Relaxed surfaces of EuTa7O19 (P-6c2)

Miller indices refer to the conventional cell with roughly a = 6.2 Å, c = 20.0 Å. A slab's termination, or an adsorbate's site, needn't be the most stable one. Unless it was free, the lattice is the bulk crystal's, which may come from another functional.

A (0001) slab (4 Eu, 76 O and 28 Ta atoms, net moment 24 μB), relaxed in r2SCAN:
108
Lattice="6.2251 0 0 0 10.7822 0 0 0 35.3787" pbc="T T F"
O 5.217 9.428 6.328
O 1.779 10.725 6.34
O 2.483 6.405 6.577
O 6.148 3.584 7.711
Ta 5.24 9.017 7.993
Ta 2.08 10.702 8.023
O 3.89 0.782 8.131
O 3.829 3.435 8.125
O 4.69 6.98 8.112
O 3.193 8.992 8.095
Ta 2.357 7.149 8.151
O 0.812 8.336 8.167
O 1.443 1.929 8.325
Ta 5.435 1.816 8.424
Ta 1.862 3.85 8.528
Ta 5.043 5.141 8.501
O 0.782 5.601 8.462
O 0.025 -0.001 8.584
O 3.079 5.43 9.105
O 5.471 2.114 10.236
O 1.589 3.693 10.341
O 5.249 4.885 10.334
O 4.795 9.243 10.28
O 2.094 10.343 10.314
O 2.466 7.492 10.383
Ta 3.15 9.047 11.228
Eu 0.048 10.662 11.393
Eu 3.057 5.526 11.501
Ta 6.174 3.586 11.654
O 0.554 2.023 12.526
O 0.981 4.895 12.548
O 4.529 3.832 12.556
O 3.755 7.488 12.572
O 1.507 9.236 12.569
O 4.163 10.295 12.558
O 3.1 5.402 14.064
O 6.219 10.779 14.108
O 2.35 0.555 14.47
O 4.655 1.831 14.53
O 5.432 5.809 14.542
O 1.54 7.166 14.491
Ta 4.006 7.225 14.478
O 5.497 8.458 14.486
Ta 1.132 9.08 14.461
Ta 4.182 10.694 14.457
Ta 0.814 1.781 14.627
O 2.293 3.195 14.552
Ta 4.205 3.79 14.649
O 6.202 3.593 14.705
Ta 1.138 5.215 14.653
O 3.12 9.012 14.768
O 3.739 6.979 16.421
O 1.048 9.451 16.4
O 4.521 10.56 16.401
O 0.628 1.59 16.459
O 4.16 4.058 16.48
O 1.409 5.167 16.479
O 0.007 3.619 18.113
O 3.09 8.983 18.175
Ta 1.092 9.178 18.231
Ta 4.25 10.606 18.228
O 2.321 0.418 18.339
O 1.542 7.22 18.349
Ta 3.927 7.171 18.253
O 5.406 8.583 18.326
Ta 0.894 1.832 18.403
O 4.653 1.774 18.39
O 2.384 3.068 18.396
Ta 4.245 3.689 18.42
Ta 1.07 5.3 18.423
O 5.462 5.942 18.409
O 6.213 0.009 18.815
O 3.106 5.387 18.774
O 0.642 2.096 20.309
O 4.62 3.844 20.312
O 1.05 4.903 20.323
O 1.417 9.222 20.323
O 4.094 10.284 20.332
O 3.667 7.413 20.354
Ta 3.061 8.976 21.226
Eu 6.169 0.133 21.379
Eu 3.161 5.27 21.484
Ta 0.037 3.655 21.653
O 5.578 2.1 22.499
O 4.701 9.081 22.539
O 2.135 10.273 22.545
O 1.683 3.852 22.601
O 5.206 4.95 22.567
O 2.359 7.503 22.644
O 6.191 0.037 23.774
O 3.138 5.388 24.299
O 3.893 0.209 24.415
Ta 4.975 9.24 24.352
Ta 1.93 10.53 24.378
Ta 2.324 7.205 24.456
O 4.556 7.319 24.555
Ta 5.468 1.755 24.729
O 3.922 2.94 24.716
O 0.779 6.171 24.75
O 1.575 1.588 24.767
O 0.079 3.598 24.788
O 0.716 8.824 24.754
Ta 2.127 3.624 24.887
Ta 5.193 5.31 24.858
O 3.035 8.975 25.17
O 5.595 1.004 26.3
O 4.892 5.333 26.541
O 2.103 4.035 26.552

A (0001) slab with H added as an adsorbate (4 Eu, 1 H, 76 O and 28 Ta atoms, net moment 25 μB), relaxed in r2SCAN with the first 29 atoms held:
109
Lattice="6.2251 0 0 0 10.7822 0 0 0 35.3787" pbc="T T F"
O 5.217 9.428 6.328
O 1.779 10.725 6.34
O 2.483 6.405 6.577
O 6.148 3.584 7.711
Ta 5.24 9.017 7.993
Ta 2.08 10.702 8.023
O 3.89 0.782 8.131
O 3.829 3.435 8.125
O 4.69 6.98 8.112
O 3.193 8.992 8.095
Ta 2.357 7.149 8.151
O 0.812 8.336 8.167
O 1.443 1.929 8.325
Ta 5.435 1.816 8.424
Ta 1.862 3.85 8.528
Ta 5.043 5.141 8.501
O 0.782 5.601 8.462
O 0.025 -0.001 8.584
O 3.079 5.43 9.105
O 5.471 2.114 10.236
O 1.589 3.693 10.341
O 5.249 4.885 10.334
O 4.795 9.243 10.28
O 2.094 10.343 10.314
O 2.466 7.492 10.383
Ta 3.15 9.047 11.228
Eu 0.048 10.662 11.393
Eu 3.057 5.526 11.501
Ta 6.174 3.586 11.654
O 0.544 2.036 12.566
O 4.545 3.829 12.595
O 0.973 4.876 12.586
O 3.759 7.496 12.601
O 1.507 9.227 12.597
O 4.148 10.294 12.587
O 3.099 5.4 14.102
O 6.215 10.775 14.152
O 2.345 0.556 14.496
O 4.652 1.831 14.548
O 1.538 7.16 14.519
Ta 4.006 7.226 14.482
O 5.498 8.455 14.514
Ta 1.134 9.076 14.467
Ta 4.175 10.689 14.461
Ta 0.81 1.781 14.639
O 2.292 3.195 14.579
O 5.429 5.802 14.566
Ta 4.209 3.787 14.654
Ta 1.137 5.21 14.675
O 6.201 3.59 14.778
O 3.118 9.01 14.803
O 1.051 9.441 16.431
O 4.509 10.562 16.431
O 0.624 1.585 16.487
O 4.15 4.053 16.512
O 1.408 5.174 16.517
O 3.743 6.982 16.454
O 0.004 3.619 18.143
O 3.087 8.983 18.242
Ta 1.087 9.178 18.246
Ta 4.248 10.608 18.242
Ta 3.926 7.169 18.268
O 2.316 0.42 18.364
Ta 0.889 1.827 18.406
O 4.65 1.781 18.422
O 2.38 3.073 18.426
Ta 4.24 3.696 18.414
Ta 1.073 5.294 18.448
O 5.463 5.936 18.449
O 1.546 7.217 18.387
O 5.402 8.582 18.355
O 6.208 0.009 18.835
O 3.11 5.386 18.818
O 0.633 2.106 20.333
O 4.634 3.84 20.358
O 1.048 4.881 20.369
O 3.685 7.421 20.401
O 1.401 9.217 20.365
O 4.074 10.307 20.374
Ta 3.05 8.981 21.22
Eu 6.154 0.139 21.392
Eu 3.156 5.292 21.495
Ta 6.212 3.628 21.623
O 5.596 2.113 22.567
O 4.675 9.084 22.591
O 2.135 10.276 22.606
O 1.659 3.809 22.705
O 5.235 4.913 22.671
O 2.31 7.529 22.669
O 6.169 0.03 23.891
O 3.106 5.384 24.212
Ta 4.954 9.232 24.382
Ta 1.913 10.502 24.409
O 3.882 0.203 24.528
Ta 2.3 7.194 24.458
O 3.846 2.913 24.647
O 4.536 7.299 24.592
Ta 2.085 3.573 24.689
O 1.548 1.603 24.771
Ta 5.445 1.75 24.786
Ta 5.179 5.33 24.806
O 0.746 6.174 24.816
O 0.707 8.799 24.778
O 0.062 3.598 24.899
O 3.018 8.949 25.191
O 5.567 1.15 26.413
O 2.185 4.186 26.458
O 4.65 5.202 26.464
H 3.058 4.495 26.797

A (0001) slab with H added as an adsorbate (4 Eu, 1 H, 76 O and 28 Ta atoms, net moment 25 μB), relaxed in r2SCAN with the first 29 atoms held:
109
Lattice="6.2251 0 0 0 10.7822 0 0 0 35.3787" pbc="T T F"
O 5.217 9.428 6.328
O 1.779 10.725 6.34
O 2.483 6.405 6.577
O 6.148 3.584 7.711
Ta 5.24 9.017 7.993
Ta 2.08 10.702 8.023
O 3.89 0.782 8.131
O 3.829 3.435 8.125
O 4.69 6.98 8.112
O 3.193 8.992 8.095
Ta 2.357 7.149 8.151
O 0.812 8.336 8.167
O 1.443 1.929 8.325
Ta 5.435 1.816 8.424
Ta 1.862 3.85 8.528
Ta 5.043 5.141 8.501
O 0.782 5.601 8.462
O 0.025 -0.001 8.584
O 3.079 5.43 9.105
O 5.471 2.114 10.236
O 1.589 3.693 10.341
O 5.249 4.885 10.334
O 4.795 9.243 10.28
O 2.094 10.343 10.314
O 2.466 7.492 10.383
Ta 3.15 9.047 11.228
Eu 0.048 10.662 11.393
Eu 3.057 5.526 11.501
Ta 6.174 3.586 11.654
O 0.549 2.034 12.565
O 4.549 3.829 12.596
O 0.975 4.875 12.586
O 3.759 7.496 12.602
O 1.508 9.227 12.597
O 4.149 10.295 12.587
O 3.102 5.399 14.104
O 6.217 10.775 14.151
O 2.348 0.559 14.495
O 4.656 1.831 14.549
O 1.54 7.159 14.518
Ta 4.007 7.227 14.483
O 5.5 8.453 14.514
Ta 1.135 9.074 14.466
Ta 4.178 10.691 14.461
Ta 0.814 1.782 14.628
O 2.294 3.196 14.575
O 5.429 5.8 14.569
Ta 4.212 3.79 14.664
Ta 1.14 5.209 14.674
O 6.204 3.588 14.779
O 3.119 9.012 14.803
O 1.05 9.443 16.429
O 4.512 10.564 16.432
O 0.63 1.585 16.485
O 4.151 4.045 16.518
O 1.41 5.17 16.514
O 3.74 6.984 16.453
O 0.006 3.618 18.145
O 3.089 8.982 18.24
Ta 1.091 9.183 18.244
Ta 4.255 10.601 18.243
Ta 3.921 7.167 18.269
O 2.316 0.411 18.363
Ta 0.891 1.823 18.389
O 4.66 1.775 18.428
O 2.386 3.054 18.434
Ta 4.242 3.688 18.432
Ta 1.064 5.304 18.444
O 5.46 5.945 18.44
O 1.545 7.222 18.382
O 5.399 8.592 18.356
O 6.214 0.01 18.843
O 3.104 5.382 18.811
O 0.643 2.107 20.339
O 4.634 3.851 20.362
O 1.032 4.891 20.355
O 3.677 7.414 20.401
O 1.406 9.209 20.367
O 4.078 10.301 20.377
Ta 3.055 8.978 21.223
Eu 6.162 0.115 21.401
Eu 3.125 5.264 21.488
Ta 0.037 3.567 21.618
O 5.593 2.082 22.557
O 4.691 9.057 22.586
O 2.146 10.26 22.617
O 1.634 3.804 22.665
O 5.215 4.898 22.712
O 2.318 7.511 22.673
O 6.181 10.779 23.905
O 3.101 5.359 24.22
Ta 4.969 9.199 24.379
Ta 1.928 10.477 24.43
O 3.899 0.158 24.539
Ta 2.313 7.167 24.453
O 3.889 2.884 24.617
O 4.548 7.25 24.565
Ta 5.215 5.271 24.678
O 1.558 1.548 24.839
Ta 5.455 1.726 24.799
Ta 2.119 3.556 24.814
O 0.724 6.133 24.78
O 0.721 8.76 24.791
O 0.062 3.581 24.868
O 3.039 8.903 25.198
O 5.525 1.168 26.442
O 4.619 5.135 26.433
O 2.233 4.113 26.468
H 3.781 4.715 26.764

A (0001) slab (4 Eu, 76 O and 28 Ta atoms, net moment 24 μB), relaxed in r2SCAN with the first 29 atoms held:
108
Lattice="6.2251 0 0 0 10.7822 0 0 0 35.3787" pbc="T T F"
O 5.217 9.428 6.328
O 1.779 10.725 6.34
O 2.483 6.405 6.577
O 6.148 3.584 7.711
Ta 5.24 9.017 7.993
Ta 2.08 10.702 8.023
O 3.89 0.782 8.131
O 3.829 3.435 8.125
O 4.69 6.98 8.112
O 3.193 8.992 8.095
Ta 2.357 7.149 8.151
O 0.812 8.336 8.167
O 1.443 1.929 8.325
Ta 5.435 1.816 8.424
Ta 1.862 3.85 8.528
Ta 5.043 5.141 8.501
O 0.782 5.601 8.462
O 0.025 -0.001 8.584
O 3.079 5.43 9.105
O 5.471 2.114 10.236
O 1.589 3.693 10.341
O 5.249 4.885 10.334
O 4.795 9.243 10.28
O 2.094 10.343 10.314
O 2.466 7.492 10.383
Ta 3.15 9.047 11.228
Eu 0.048 10.662 11.393
Eu 3.057 5.526 11.501
Ta 6.174 3.586 11.654
O 0.543 2.037 12.566
O 4.544 3.829 12.593
O 0.972 4.876 12.586
O 3.759 7.496 12.6
O 1.507 9.227 12.597
O 4.148 10.294 12.587
O 3.098 5.4 14.1
O 6.214 10.776 14.152
O 2.343 0.555 14.497
O 4.651 1.831 14.548
O 1.537 7.161 14.519
Ta 4.006 7.227 14.481
O 5.497 8.456 14.514
Ta 1.133 9.078 14.468
Ta 4.175 10.688 14.461
Ta 0.809 1.781 14.642
O 2.292 3.195 14.578
Ta 4.208 3.787 14.65
O 5.429 5.803 14.563
Ta 1.136 5.211 14.674
O 6.2 3.591 14.779
O 3.117 9.01 14.803
O 1.052 9.441 16.432
O 4.51 10.562 16.43
O 0.624 1.586 16.489
O 4.147 4.057 16.509
O 1.408 5.176 16.516
O 3.742 6.981 16.451
O 0.003 3.62 18.142
O 3.089 8.985 18.237
Ta 1.089 9.18 18.248
Ta 4.249 10.61 18.241
Ta 3.928 7.172 18.265
O 2.316 0.422 18.367
Ta 0.887 1.828 18.412
O 4.648 1.783 18.416
O 2.377 3.076 18.428
Ta 4.237 3.696 18.406
Ta 1.073 5.295 18.447
O 5.463 5.936 18.445
O 1.548 7.218 18.39
O 5.404 8.582 18.353
O 6.208 0.01 18.833
O 3.111 5.389 18.82
O 0.621 2.104 20.334
O 4.627 3.836 20.354
O 1.045 4.886 20.368
O 3.695 7.425 20.396
O 1.41 9.222 20.368
O 4.083 10.309 20.372
Ta 3.061 8.983 21.223
Eu 6.158 0.143 21.398
Eu 3.159 5.31 21.48
Ta 6.193 3.645 21.621
O 5.596 2.133 22.594
O 4.684 9.098 22.595
O 2.16 10.278 22.606
O 1.664 3.814 22.695
O 5.23 4.921 22.655
O 2.333 7.53 22.672
O 6.19 0.036 23.873
O 3.121 5.389 24.249
Ta 4.969 9.244 24.388
Ta 1.93 10.512 24.404
O 3.907 0.233 24.542
Ta 2.306 7.208 24.468
Ta 2.127 3.578 24.641
O 4.544 7.317 24.596
O 1.582 1.626 24.692
Ta 5.49 1.752 24.798
O 3.901 2.964 24.79
O 0.753 6.198 24.787
O 0.724 8.812 24.778
O 0.098 3.617 24.926
Ta 5.18 5.347 24.859
O 3.032 8.972 25.189
O 5.703 1.084 26.389
O 1.922 4.141 26.437
O 4.744 5.298 26.523
